Relaxed structures: Fd-3m Ca2Ta2O7(110) on R-3c LaAlO3(11-20)

1 cell of Ca2Ta2O7(110) on 2 of LaAlO3(11-20), with [1-10] along [2-201]; the film is strained by +2.8% and +2.5% in the plane and −1.3% along its normal. The learned potential PET-MAD placed the film on the substrate, for up to three pairs of terminations. DFT then relaxed up to 6 Å on each side of the interface, with the rest of the substrate held and the rest of the film rigid, and the same atoms of each slab alone.

The interface (28 Al, 20 Ca, 28 La, 154 O and 20 Ta atoms), relaxed in r2SCAN+rVV10:
250
Lattice="-0.0204 7.5582 0 -10.6788 0 0 0 0 51.84" pbc="T T F"
O -9.022 0.021 6.549
O -3.682 0.021 6.549
O -9.048 3.772 6.594
O -3.709 3.772 6.594
O -5.52 5.679 7.396
O -0.18 5.679 7.396
La -8.076 1.896 7.537
La -2.736 1.896 7.537
La -8.083 5.682 7.518
La -2.744 5.682 7.518
O -5.452 1.883 7.563
O -0.112 1.883 7.563
Al -10.53 7.535 7.641
Al -5.19 7.535 7.641
Al -10.54 3.81 7.663
Al -5.201 3.81 7.663
O -6.767 3.824 8.746
O -1.428 3.824 8.746
O -6.718 7.517 8.824
O -1.378 7.517 8.824
O -9.489 3.871 9.135
O -4.15 3.871 9.135
O -9.435 7.45 9.066
O -4.096 7.45 9.066
O -8.032 1.891 10.137
O -2.693 1.891 10.137
Al -8.014 0.006 10.261
Al -2.675 0.006 10.261
La -5.359 1.877 10.264
La -0.02 1.877 10.264
Al -8.011 3.773 10.26
Al -2.672 3.773 10.26
La -5.397 5.689 10.289
La -0.058 5.689 10.289
O -7.969 5.666 10.38
O -2.629 5.666 10.38
O -6.587 3.672 11.504
O -1.248 3.672 11.504
O -9.346 0.093 11.614
O -6.683 0.099 11.608
O -4.007 0.093 11.614
O -1.344 0.099 11.608
O -9.243 3.693 11.724
O -3.903 3.693 11.724
O -5.355 5.669 12.788
O -0.015 5.669 12.788
Al -5.339 0 12.939
Al 0 0 12.939
La -8.014 1.89 12.939
La -2.675 1.89 12.939
Al -5.35 3.779 12.939
Al -0.01 3.779 12.939
La -8.024 5.669 12.939
La -2.685 5.669 12.939
O -5.345 1.89 13.089
O -0.005 1.89 13.089
O -6.76 3.885 14.201
O -1.42 3.885 14.201
O -9.289 7.452 14.201
O -3.95 7.452 14.201
O -9.43 3.885 14.351
O -4.09 3.885 14.351
O -6.619 7.452 14.351
O -1.28 7.452 14.351
O -8.014 1.89 15.463
O -2.675 1.89 15.463
Al -8.009 0 15.614
Al -2.67 0 15.614
La -5.345 1.89 15.614
La -0.005 1.89 15.614
Al -8.019 3.779 15.614
Al -2.68 3.779 15.614
La -5.355 5.669 15.614
La -0.015 5.669 15.614
O -8.024 5.669 15.764
O -2.685 5.669 15.764
O -9.419 0.106 16.876
O -4.08 0.106 16.876
O -6.609 3.673 16.876
O -1.27 3.673 16.876
O -6.75 0.106 17.026
O -1.41 0.106 17.026
O -9.279 3.673 17.026
O -3.939 3.673 17.026
O -5.355 5.669 18.138
O -0.015 5.669 18.138
Al -5.339 0 18.288
Al 0 0 18.288
La -8.014 1.89 18.288
La -2.675 1.89 18.288
Al -5.35 3.779 18.288
Al -0.01 3.779 18.288
La -8.024 5.669 18.288
La -2.685 5.669 18.288
O -5.345 1.89 18.439
O -0.005 1.89 18.439
O -9.245 7.472 19.507
O -3.907 7.467 19.498
O -9.368 3.872 19.645
O -6.691 3.878 19.643
O -4.022 3.88 19.613
O -1.357 3.881 19.618
O -1.247 7.455 19.733
O -6.584 7.457 19.758
O -2.635 1.888 20.834
O -7.95 1.888 20.862
La -0.048 1.899 20.943
La -5.379 1.912 20.954
Al -8.029 3.789 20.995
Al -2.697 3.787 20.959
La -5.359 5.65 20.969
La -0.03 5.665 20.961
Al -8.028 7.55 20.984
Al -2.691 7.552 20.967
O -8.025 5.671 21.102
O -2.698 5.671 21.091
O -9.49 0.09 22.092
O -4.164 0.085 22.077
O -9.394 3.676 22.234
O -4.099 3.684 22.155
O -1.397 3.727 22.38
O -1.451 0.056 22.468
O -6.738 3.74 22.491
O -6.815 0.042 22.588
Al -10.565 0.029 23.524
Al -10.626 3.751 23.513
Al -5.178 0.023 23.567
Al -5.168 3.76 23.601
O -5.415 5.67 23.608
O -0.163 5.673 23.594
La -2.747 5.674 23.714
La -8.012 1.897 23.789
O -5.441 1.89 23.759
La -2.747 1.893 23.755
O -0.197 1.887 23.766
La -8.021 5.675 23.766
O -3.724 7.543 24.641
O -3.69 3.804 24.678
O -9.17 7.541 24.679
O -9.371 3.819 24.788
O -7.618 2.291 26.147
O -7.533 5.233 26.119
Ta -8.673 3.806 26.612
Ca -8.907 0.091 26.949
O -10.168 2.345 27.131
O -10.143 5.27 27.134
O -0.105 0.031 28.429
Ca -6.001 5.716 28.443
O -7.438 0.018 28.545
O -4.338 0.017 28.455
Ca -5.976 1.87 28.471
O -8.139 3.804 28.506
Ta -0.475 2.002 28.703
O -5.003 3.801 28.729
O -1.253 3.812 28.655
Ta -0.468 5.619 28.7
O -2.098 1.456 29.642
O -2.098 6.159 29.643
Ta -3.426 0.018 30.029
O -9.943 2.294 30.052
O -9.941 5.322 30.051
Ca -3.342 3.8 30.158
Ta -8.443 3.796 30.39
Ca -8.5 0.002 30.499
O -4.644 1.47 30.721
O -7.276 2.345 30.726
O -7.28 5.254 30.727
O -4.651 6.13 30.728
O -6.626 0.018 32.144
O -2.619 0.026 32.087
Ta -5.875 1.867 32.148
O -9.321 3.801 32.123
O -1.941 3.799 32.086
Ta -5.863 5.664 32.148
O -10 0.023 32.175
Ca -0.689 1.872 32.211
O -5.266 3.796 32.154
Ca -0.694 5.724 32.213
O -4.576 1.449 33.505
O -7.25 2.371 33.508
O -7.263 5.235 33.505
O -4.587 6.147 33.509
Ca -8.58 0.025 33.929
Ta -3.238 0.021 33.93
Ta -8.586 3.8 33.929
Ca -3.249 3.799 33.93
O -9.914 2.366 34.35
O -9.927 5.229 34.349
O -1.922 6.148 34.35
O -1.91 1.453 34.352
O -10.556 0.021 35.748
O -7.223 0.02 35.746
O -3.96 0.025 35.746
Ca -5.913 1.91 35.745
Ta -0.573 1.911 35.746
O -7.865 3.801 35.746
O -4.605 3.802 35.747
O -1.274 3.8 35.744
Ca -5.926 5.689 35.746
Ta -0.584 5.688 35.745
O -1.913 1.456 37.139
O -9.916 2.368 37.143
O -9.925 5.229 37.14
O -1.921 6.15 37.142
Ca -8.578 0.02 37.564
Ta -3.237 0.021 37.563
Ta -8.587 3.8 37.564
Ca -3.25 3.804 37.563
O -4.577 1.45 37.983
O -7.251 2.369 37.984
O -7.26 5.232 37.986
O -4.585 6.145 37.984
O -9.935 0.022 39.381
O -6.603 0.021 39.378
O -2.515 0.022 39.38
Ta -5.913 1.909 39.379
Ca -0.576 1.91 39.38
O -9.31 3.805 39.38
O -5.226 3.8 39.382
O -1.893 3.799 39.381
Ta -5.923 5.69 39.381
Ca -0.584 5.689 39.38
O -4.633 1.468 40.763
O -7.3 2.336 40.784
O -7.305 5.263 40.782
O -4.646 6.131 40.763
Ca -8.485 0.022 41.069
Ta -8.471 3.797 41.109
Ca -3.322 3.804 41.302
Ta -3.386 0.022 41.425
O -9.911 2.303 41.525
O -9.919 5.298 41.521
O -2.053 1.437 41.873
O -2.068 6.163 41.869
O -4.96 3.8 42.786
O -1.258 3.8 42.828
Ta -0.467 1.988 42.878
Ta -0.476 5.615 42.872
O -7.378 0.018 42.996
O -4.301 0.019 43.011
O -8.043 3.812 42.984
O -0.046 0.024 43.145
Ca -5.924 1.867 43.065
Ca -5.937 5.725 43.06
O -10.255 2.412 44.475
O -10.253 5.197 44.465
Ca -8.655 0.011 44.694
Ta -8.629 3.8 44.77
O -7.711 2.296 45.281
O -7.719 5.301 45.302

The strained slab of Fd-3m Ca2Ta2O7(110) alone (20 Ca, 70 O and 20 Ta atoms), relaxed in r2SCAN+rVV10:
110
Lattice="-0.0204 7.5582 0 -10.6788 0 0 0 0 33.6" pbc="T T F"
O -7.726 5.283 7.243
O -7.704 2.279 7.316
Ta -8.639 3.787 7.782
Ca -8.708 7.518 7.852
O -10.269 2.436 8.062
O -10.239 5.212 8.092
O -0.048 0.032 9.396
O -4.364 0.021 9.47
Ca -6.015 1.893 9.459
Ca -6.003 5.694 9.496
O -8.046 3.823 9.563
O -7.46 7.554 9.558
Ta -0.474 1.988 9.657
O -4.987 3.79 9.732
O -1.26 3.809 9.725
Ta -0.482 5.616 9.676
O -2.094 1.442 10.617
O -2.101 6.181 10.631
Ta -3.432 0.026 11.03
O -9.927 2.299 11.005
O -9.934 5.315 11.026
Ca -3.325 3.781 11.158
Ta -8.48 3.798 11.448
Ca -8.54 0.008 11.491
O -4.642 1.477 11.743
O -4.659 6.132 11.741
O -7.297 2.351 11.762
O -7.301 5.247 11.771
O -2.622 0.028 13.104
O -9.361 3.793 13.149
O -1.951 3.802 13.107
O -10.012 0.028 13.188
O -6.631 0.02 13.158
Ta -5.881 1.861 13.162
Ca -0.708 1.873 13.217
O -5.273 3.798 13.177
Ta -5.863 5.661 13.164
Ca -0.731 5.744 13.215
O -4.581 1.452 14.527
O -7.256 2.373 14.529
O -7.269 5.237 14.527
O -4.593 6.149 14.531
Ca -8.585 0.027 14.951
Ta -3.244 0.024 14.952
Ta -8.592 3.802 14.951
Ca -3.255 3.802 14.952
O -1.916 1.455 15.373
O -9.92 2.368 15.372
O -9.933 5.231 15.371
O -1.928 6.15 15.372
O -10.561 0.023 16.77
O -7.228 0.022 16.768
O -3.966 0.028 16.768
Ca -5.918 1.913 16.767
Ta -0.579 1.913 16.768
O -7.87 3.803 16.768
O -4.611 3.804 16.768
O -1.28 3.802 16.766
Ca -5.931 5.692 16.768
Ta -0.59 5.691 16.767
O -1.919 1.458 18.161
O -9.922 2.37 18.165
O -9.931 5.231 18.161
O -1.927 6.152 18.163
Ca -8.584 0.022 18.586
Ta -3.242 0.023 18.585
Ta -8.593 3.803 18.586
Ca -3.256 3.806 18.585
O -4.583 1.452 19.005
O -7.257 2.371 19.006
O -7.266 5.234 19.008
O -4.591 6.147 19.006
O -9.94 0.025 20.403
O -6.609 0.023 20.4
O -2.521 0.024 20.402
Ta -5.919 1.911 20.401
Ca -0.582 1.913 20.402
O -9.315 3.807 20.402
O -5.232 3.802 20.404
O -1.899 3.801 20.402
Ta -5.928 5.692 20.402
Ca -0.589 5.692 20.401
O -4.639 1.47 21.784
O -7.306 2.338 21.806
O -7.31 5.266 21.804
O -4.652 6.133 21.785
Ca -8.49 0.024 22.091
Ta -8.477 3.799 22.131
Ca -3.328 3.806 22.324
Ta -3.392 0.024 22.447
O -9.916 2.305 22.546
O -9.924 5.301 22.543
O -2.059 1.439 22.895
O -2.074 6.166 22.891
O -4.966 3.802 23.807
Ta -0.473 1.99 23.899
O -1.264 3.802 23.85
Ta -0.481 5.617 23.894
O -7.383 0.021 24.018
O -4.307 0.021 24.033
O -8.048 3.814 24.006
Ca -5.929 1.869 24.087
Ca -5.942 5.727 24.081
O -0.052 0.026 24.167
O -10.261 2.414 25.497
O -10.259 5.199 25.487
Ca -8.661 0.013 25.715
Ta -8.635 3.803 25.792
O -7.717 2.298 26.303
O -7.725 5.304 26.323

The interface (28 Al, 20 Ca, 28 La, 154 O and 20 Ta atoms), relaxed in r2SCAN+rVV10:
250
Lattice="-0.0204 7.5582 0 -10.6788 0 0 0 0 51.84" pbc="T T F"
O -7.018 0.018 6.668
O -1.679 0.018 6.668
O -9.016 3.761 6.664
O -3.677 3.761 6.664
La -8.016 1.891 7.632
La -2.677 1.891 7.632
O -10.692 5.671 7.571
La -8.026 5.672 7.591
O -5.353 5.671 7.571
La -2.687 5.672 7.591
O -5.345 1.888 7.696
O -0.005 1.888 7.696
Al -10.479 3.797 7.758
Al -5.139 3.797 7.758
Al -5.572 7.542 7.759
Al -0.233 7.542 7.759
O -6.788 3.825 8.768
O -1.448 3.825 8.768
O -9.264 7.513 8.777
O -3.925 7.513 8.777
O -9.502 3.83 9.267
O -4.162 3.83 9.267
O -6.55 7.504 9.268
O -1.21 7.504 9.268
O -8.012 1.89 10.251
O -2.673 1.89 10.251
Al -8.012 0.007 10.355
Al -2.673 0.007 10.355
La -5.344 1.89 10.358
La -0.005 1.89 10.358
Al -8.017 3.771 10.354
Al -2.678 3.771 10.354
O -8.025 5.668 10.446
La -5.354 5.671 10.378
O -2.686 5.668 10.446
La -0.015 5.671 10.378
O -9.459 0.08 11.571
O -4.12 0.08 11.571
O -6.569 3.7 11.569
O -1.229 3.7 11.569
O -6.806 0.086 11.837
O -1.466 0.086 11.837
O -9.224 3.691 11.837
O -3.884 3.691 11.837
O -5.355 5.669 12.882
O -0.015 5.669 12.882
Al -5.339 0 13.032
Al 0 0 13.032
La -8.014 1.89 13.032
La -2.675 1.89 13.032
Al -5.35 3.779 13.032
Al -0.01 3.779 13.032
La -8.024 5.669 13.032
La -2.685 5.669 13.032
O -5.345 1.89 13.183
O -0.005 1.89 13.183
O -6.76 3.885 14.294
O -1.42 3.885 14.294
O -9.289 7.452 14.294
O -3.95 7.452 14.294
O -9.43 3.885 14.445
O -4.09 3.885 14.445
O -6.619 7.452 14.445
O -1.28 7.452 14.445
O -8.014 1.89 15.557
O -2.675 1.89 15.557
Al -8.009 0 15.707
Al -2.67 0 15.707
La -5.345 1.89 15.707
La -0.005 1.89 15.707
Al -8.019 3.779 15.707
Al -2.68 3.779 15.707
La -5.355 5.669 15.707
La -0.015 5.669 15.707
O -8.024 5.669 15.858
O -2.685 5.669 15.858
O -9.419 0.106 16.969
O -4.08 0.106 16.969
O -6.609 3.673 16.969
O -1.27 3.673 16.969
O -6.75 0.106 17.12
O -1.41 0.106 17.12
O -9.279 3.673 17.12
O -3.939 3.673 17.12
O -5.355 5.669 18.231
O -0.015 5.669 18.231
Al -5.339 0 18.382
Al 0 0 18.382
La -8.014 1.89 18.382
La -2.675 1.89 18.382
Al -5.35 3.779 18.382
Al -0.01 3.779 18.382
La -8.024 5.669 18.382
La -2.685 5.669 18.382
O -5.345 1.89 18.532
O -0.005 1.89 18.532
O -6.825 3.872 19.568
O -1.483 3.873 19.582
O -9.235 7.462 19.582
O -3.889 7.465 19.576
O -9.488 3.862 19.886
O -4.129 3.856 19.862
O -6.581 7.483 19.864
O -1.228 7.476 19.889
O -8.038 1.889 20.95
La -5.358 1.895 21.002
O -2.659 1.886 20.974
La -5.373 5.659 20.992
La -10.673 1.897 21.06
Al -8.036 3.784 21.104
Al -2.654 3.782 21.081
La -10.68 5.666 21.094
Al -8.07 7.555 21.094
Al -2.694 7.554 21.072
O -8.044 5.671 21.2
O -2.67 5.672 21.216
O -4.149 0.057 22.135
O -6.522 3.722 22.093
O -9.566 0.06 22.161
O -1.164 3.722 22.169
O -6.886 0.061 22.678
O -3.815 3.725 22.68
O -1.528 0.055 22.808
O -9.195 3.717 22.78
Al -5.264 0.011 23.477
Al -5.497 3.767 23.51
O -5.32 5.654 23.486
O -5.316 1.907 23.625
Al -10.5 0.029 23.699
Al -0.212 3.758 23.693
La -2.724 5.66 23.835
O -0.055 5.66 23.758
O -0.056 1.9 23.92
La -2.719 1.906 23.964
La -7.972 5.691 23.967
La -7.94 1.865 24.1
O -6.728 3.814 24.813
O -1.73 3.814 24.768
O -9.095 7.535 24.792
O -4.164 7.534 24.873
O -6.562 6.283 26.031
O -6.503 1.441 26.224
Ta -5.332 0.019 26.497
Ca -5.417 3.727 26.776
O -3.773 1.675 26.883
O -3.888 5.905 26.947
O -9.7 3.792 28.317
Ca -8.087 1.932 28.432
Ca -8.104 5.663 28.431
O -5.7 7.527 28.404
O -6.677 3.809 28.466
O -3.454 3.776 28.539
O -2.257 7.555 28.521
Ta -2.931 1.846 28.573
Ta -2.973 5.711 28.589
O -9.068 0.016 28.652
O -1.275 2.364 29.429
O -1.293 5.197 29.434
Ta -10.63 3.792 29.887
O -4.107 1.522 29.967
O -4.12 6.037 30.001
Ca -0.11 7.555 30.021
Ta -5.571 0.009 30.294
Ca -5.446 3.779 30.331
O -6.787 1.446 30.591
O -9.426 2.343 30.596
O -9.435 5.241 30.593
O -6.807 6.136 30.6
O -0.76 3.783 31.948
O -8.796 0.002 32.037
O -4.706 0.014 32.02
O -1.442 0.01 31.959
Ta -8.209 1.861 32.017
O -7.436 3.787 32.011
Ta -8.185 5.62 32.021
Ca -2.71 1.927 32.104
O -4.049 3.782 32.086
Ca -2.726 5.649 32.109
O -6.811 1.438 33.383
O -9.486 2.36 33.38
O -9.495 5.22 33.384
O -6.819 6.132 33.38
Ta -5.475 0.009 33.804
Ca -0.134 0.009 33.805
Ca -5.482 3.784 33.804
Ta -0.145 3.788 33.805
O -4.147 1.443 34.225
O -1.472 2.356 34.227
O -1.481 5.219 34.225
O -4.155 6.138 34.224
O -9.456 0.007 35.622
O -6.197 0.008 35.621
O -2.108 0.009 35.619
Ca -8.149 1.899 35.62
Ta -2.81 1.898 35.621
O -10.101 3.783 35.621
O -6.839 3.789 35.621
O -3.506 3.788 35.623
Ca -8.156 5.678 35.621
Ta -2.819 5.679 35.62
O -4.145 1.441 37.018
O -1.469 2.353 37.014
O -1.482 5.217 37.017
O -4.157 6.139 37.015
Ta -5.474 0.008 37.439
Ca -0.132 0.005 37.438
Ca -5.483 3.789 37.439
Ta -0.146 3.788 37.438
O -6.81 1.44 37.859
O -9.484 2.359 37.858
O -9.496 5.222 37.859
O -6.822 6.135 37.861
O -8.835 0.009 39.257
O -4.752 0.004 39.255
O -1.489 0.01 39.256
Ta -8.148 1.9 39.254
Ca -2.806 1.899 39.255
O -7.458 3.788 39.253
O -4.127 3.786 39.256
O -0.868 3.787 39.255
Ta -8.159 5.677 39.256
Ca -2.819 5.678 39.255
O -9.428 2.341 40.638
O -9.436 5.236 40.638
O -6.761 1.473 40.659
O -6.777 6.104 40.657
Ca -5.577 3.787 40.944
Ta -5.59 0.012 40.984
Ca -0.061 0.005 41.177
Ta -10.675 3.787 41.3
O -4.151 1.506 41.4
O -4.163 6.069 41.396
O -1.329 2.372 41.748
O -1.335 5.204 41.744
O -9.101 0.009 42.661
O -2.124 0.009 42.703
Ta -2.927 5.752 42.747
Ta -2.916 1.821 42.753
Ca -8.137 1.942 42.94
O -9.761 3.79 42.886
O -6.684 3.791 42.871
Ca -8.145 5.642 42.935
O -6.039 7.555 42.859
O -3.337 3.785 43.02
O -3.828 6.17 44.34
O -3.806 1.397 44.35
Ta -5.432 0.008 44.645
Ca -5.406 3.798 44.569
O -6.351 1.513 45.156
O -6.363 6.066 45.177

The interface (28 Al, 20 Ca, 28 La, 154 O and 20 Ta atoms), relaxed in r2SCAN+rVV10:
250
Lattice="-0.0204 7.5582 0 -10.6788 0 0 0 0 51.84" pbc="T T F"
O -8.99 0.021 6.646
O -3.65 0.021 6.646
O -7.043 3.759 6.647
O -1.704 3.759 6.647
O -5.355 5.668 7.541
O -0.015 5.668 7.541
La -8.014 1.893 7.631
La -2.674 1.893 7.631
La -8.025 5.67 7.587
La -2.686 5.67 7.587
O -10.682 1.89 7.674
O -5.343 1.89 7.674
Al -5.569 3.799 7.736
Al -0.229 3.799 7.736
Al -10.48 7.539 7.735
Al -5.141 7.539 7.735
O -9.275 3.832 8.8
O -3.936 3.832 8.8
O -6.774 7.505 8.796
O -1.435 7.505 8.796
O -6.558 3.844 9.225
O -1.219 3.844 9.225
O -9.491 7.489 9.223
O -4.151 7.489 9.223
O -8.014 1.889 10.233
O -2.675 1.889 10.233
Al -8.024 0.007 10.35
Al -2.685 0.007 10.35
La -5.345 1.892 10.355
La -0.006 1.892 10.355
Al -8.004 3.772 10.351
Al -2.665 3.772 10.351
La -5.355 5.67 10.369
La -0.016 5.67 10.369
O -8.023 5.67 10.456
O -2.683 5.67 10.456
O -6.634 0.082 11.643
O -1.295 0.082 11.643
O -9.393 3.697 11.646
O -4.053 3.697 11.646
O -9.291 0.105 11.753
O -3.952 0.105 11.753
O -6.736 3.671 11.752
O -1.396 3.671 11.752
O -5.355 5.669 12.878
O -0.015 5.669 12.878
Al -5.339 0 13.028
Al 0 0 13.028
La -8.014 1.89 13.028
La -2.675 1.89 13.028
Al -5.35 3.779 13.028
Al -0.01 3.779 13.028
La -8.024 5.669 13.028
La -2.685 5.669 13.028
O -5.345 1.89 13.179
O -0.005 1.89 13.179
O -6.76 3.885 14.29
O -1.42 3.885 14.29
O -9.289 7.452 14.29
O -3.95 7.452 14.29
O -9.43 3.885 14.441
O -4.09 3.885 14.441
O -6.619 7.452 14.441
O -1.28 7.452 14.441
O -8.014 1.89 15.553
O -2.675 1.89 15.553
Al -8.009 0 15.703
Al -2.67 0 15.703
La -5.345 1.89 15.703
La -0.005 1.89 15.703
Al -8.019 3.779 15.703
Al -2.68 3.779 15.703
La -5.355 5.669 15.703
La -0.015 5.669 15.703
O -8.024 5.669 15.854
O -2.685 5.669 15.854
O -9.419 0.106 16.965
O -4.08 0.106 16.965
O -6.609 3.673 16.965
O -1.27 3.673 16.965
O -6.75 0.106 17.116
O -1.41 0.106 17.116
O -9.279 3.673 17.116
O -3.939 3.673 17.116
O -5.355 5.669 18.227
O -0.015 5.669 18.227
Al -5.339 0 18.378
Al 0 0 18.378
La -8.014 1.89 18.378
La -2.675 1.89 18.378
Al -5.35 3.779 18.378
Al -0.01 3.779 18.378
La -8.024 5.669 18.378
La -2.685 5.669 18.378
O -5.345 1.89 18.528
O -0.005 1.89 18.528
O -6.761 7.443 19.644
O -9.301 3.901 19.658
O -3.958 3.896 19.654
O -1.416 7.441 19.658
O -6.641 3.862 19.785
O -1.291 3.869 19.806
O -9.427 7.467 19.805
O -4.07 7.474 19.783
O -8.04 1.891 20.92
O -2.658 1.895 20.946
La -5.359 1.884 21.009
La -5.375 5.68 20.989
La -10.669 1.879 21.062
Al -8.076 3.783 21.091
Al -2.701 3.783 21.066
La -10.678 5.672 21.09
Al -8.031 7.554 21.099
Al -2.649 7.555 21.077
O -8.041 5.667 21.22
O -2.667 5.663 21.231
O -6.536 0.079 22.132
O -1.176 0.077 22.202
O -9.56 3.704 22.192
O -4.13 3.702 22.18
O -3.83 0.066 22.638
O -6.87 3.702 22.645
O -9.212 0.076 22.739
O -1.51 3.712 22.78
Al -5.492 0.014 23.524
Al -5.269 3.767 23.495
O -5.316 5.686 23.481
Al -0.213 0.024 23.706
O -5.312 1.869 23.656
Al -10.502 3.744 23.714
La -2.728 5.673 23.817
O -0.053 5.681 23.767
La -2.72 1.875 23.952
O -0.052 1.875 23.955
La -7.973 5.646 23.951
La -7.937 1.912 24.113
O -9.073 3.806 24.802
O -6.749 7.514 24.827
O -1.766 7.519 24.773
O -4.143 3.808 24.889
O -6.551 5.027 25.985
O -6.515 2.326 26.242
Ta -5.345 3.758 26.508
Ca -5.416 0.076 26.791
O -3.796 2.109 26.908
O -3.908 5.435 26.968
O -9.708 0.005 28.334
Ca -8.092 1.869 28.439
O -5.722 3.827 28.413
O -2.261 3.794 28.536
Ca -8.136 5.697 28.465
O -6.703 7.54 28.478
O -3.458 0.011 28.557
Ta -2.948 1.944 28.595
Ta -2.987 5.635 28.602
O -9.096 3.774 28.665
O -1.289 1.431 29.453
O -1.312 6.154 29.452
Ta -10.637 0.002 29.905
O -4.132 2.272 29.98
Ca -0.116 3.769 30.039
O -4.13 5.309 30.016
Ta -5.601 3.788 30.304
Ca -5.474 7.553 30.346
O -9.441 1.453 30.613
O -6.812 2.349 30.603
O -6.817 5.22 30.615
O -9.452 6.113 30.607
O -7.443 0.004 32.027
O -0.766 -0.001 31.964
Ta -8.194 1.844 32.034
O -4.738 3.778 32.033
O -1.469 3.789 31.975
Ta -8.232 5.643 32.037
O -4.056 0.01 32.099
Ca -2.74 1.878 32.127
O -8.821 3.778 32.053
Ca -2.729 5.714 32.118
O -9.501 1.438 33.4
O -6.825 2.35 33.395
O -6.837 5.214 33.398
O -9.512 6.136 33.396
Ca -5.488 0.002 33.819
Ta -0.151 0.005 33.821
Ta -5.501 3.786 33.82
Ca -0.16 3.786 33.821
O -1.487 1.437 34.24
O -4.161 2.356 34.24
O -4.173 5.22 34.24
O -1.499 6.132 34.242
O -10.108 0.001 35.637
O -6.845 0.007 35.637
O -3.512 0.006 35.639
Ca -8.162 1.896 35.636
Ta -2.825 1.897 35.635
O -9.482 3.784 35.637
O -6.223 3.784 35.637
O -2.135 3.785 35.634
Ca -8.175 5.675 35.636
Ta -2.836 5.674 35.637
O -1.488 1.435 37.032
O -4.163 2.357 37.03
O -4.172 5.217 37.034
O -1.496 6.129 37.03
Ca -5.489 0.006 37.455
Ta -0.152 0.006 37.454
Ta -5.501 3.785 37.455
Ca -0.159 3.782 37.454
O -9.503 1.44 37.875
O -6.828 2.353 37.876
O -6.837 5.216 37.874
O -9.51 6.136 37.874
O -7.464 0.006 39.269
O -4.133 0.004 39.271
O -0.874 0.005 39.271
Ta -8.165 1.895 39.271
Ca -2.826 1.896 39.27
O -8.861 3.785 39.273
O -4.778 3.78 39.271
O -1.516 3.786 39.271
Ta -8.174 5.676 39.27
Ca -2.833 5.675 39.271
O -9.442 1.454 40.654
O -6.783 2.322 40.672
O -6.788 5.249 40.675
O -9.454 6.117 40.653
Ca -5.583 0.005 40.96
Ta -5.617 3.788 40.999
Ca -0.087 3.781 41.193
Ta -0.003 0.005 41.316
O -4.169 2.287 41.412
O -4.177 5.282 41.415
O -1.341 1.422 41.76
O -1.356 6.148 41.763
O -9.127 3.786 42.676
O -2.151 3.785 42.719
Ta -2.933 1.97 42.763
Ta -2.942 5.597 42.768
O -9.767 0.008 42.901
O -6.69 0.008 42.887
O -6.045 3.773 42.874
O -3.343 0.003 43.035
Ca -8.151 1.86 42.95
Ca -8.164 5.718 42.955
O -3.834 2.388 44.356
O -3.833 5.173 44.365
Ca -5.412 0.016 44.584
Ta -5.459 3.785 44.661
O -6.369 2.284 45.192
O -6.377 5.289 45.172
